Relaxed structures: CaSnPbCl6

Biaxial strain was applied to CaSnPbCl6 in the (0001) plane. Positive strain is tensile. The atoms and the rest of the lattice relaxed, so that the only stress is the imposed one.

CaSnPbCl6 (P312), -2.4% biaxial strain in the (0001) plane, relaxed in PBEsol (GPAW):
{"group": "P312", "cell": {"a": 6.902, "c": 6.287}, "sites": [["Ca", "1a", 0, 0, 0], ["Cl", "6l", 0.332, 0.0054, 0.7597], ["Pb", "1d", "1/3", "2/3", 0.5], ["Sn", "1f", "2/3", "1/3", 0.5]]}

CaSnPbCl6 (P312), -1.2% biaxial strain in the (0001) plane, relaxed in PBEsol (GPAW):
{"group": "P312", "cell": {"a": 6.987, "c": 6.169}, "sites": [["Ca", "1a", 0, 0, 0], ["Cl", "6l", 0.3312, 0.0053, 0.7591], ["Pb", "1d", "1/3", "2/3", 0.5], ["Sn", "1f", "2/3", "1/3", 0.5]]}

CaSnPbCl6 (P312), +1.2% biaxial strain in the (0001) plane, relaxed in PBEsol (GPAW):
{"group": "P312", "cell": {"a": 7.157, "c": 5.93}, "sites": [["Ca", "1a", 0, 0, 0], ["Cl", "6l", 0.3299, 0.0049, 0.7578], ["Pb", "1d", "1/3", "2/3", 0.5], ["Sn", "1f", "2/3", "1/3", 0.5]]}

CaSnPbCl6 (P312), +2.4% biaxial strain in the (0001) plane, relaxed in PBEsol (GPAW):
{"group": "P312", "cell": {"a": 7.242, "c": 5.81}, "sites": [["Ca", "1a", 0, 0, 0], ["Cl", "6l", 0.3294, 0.0047, 0.7572], ["Pb", "1d", "1/3", "2/3", 0.5], ["Sn", "1f", "2/3", "1/3", 0.5]]}

CaSnPbCl6 (P312), +2.4% biaxial strain in the (0001) plane, other dimensions held, relaxed in PBEsol (GPAW):
{"group": "P312", "cell": {"a": 7.242, "c": 6.05}, "sites": [["Ca", "1a", 0, 0, 0], ["Cl", "6l", 0.3279, 0.0048, 0.7524], ["Pb", "1d", "1/3", "2/3", 0.5], ["Sn", "1f", "2/3", "1/3", 0.5]]}
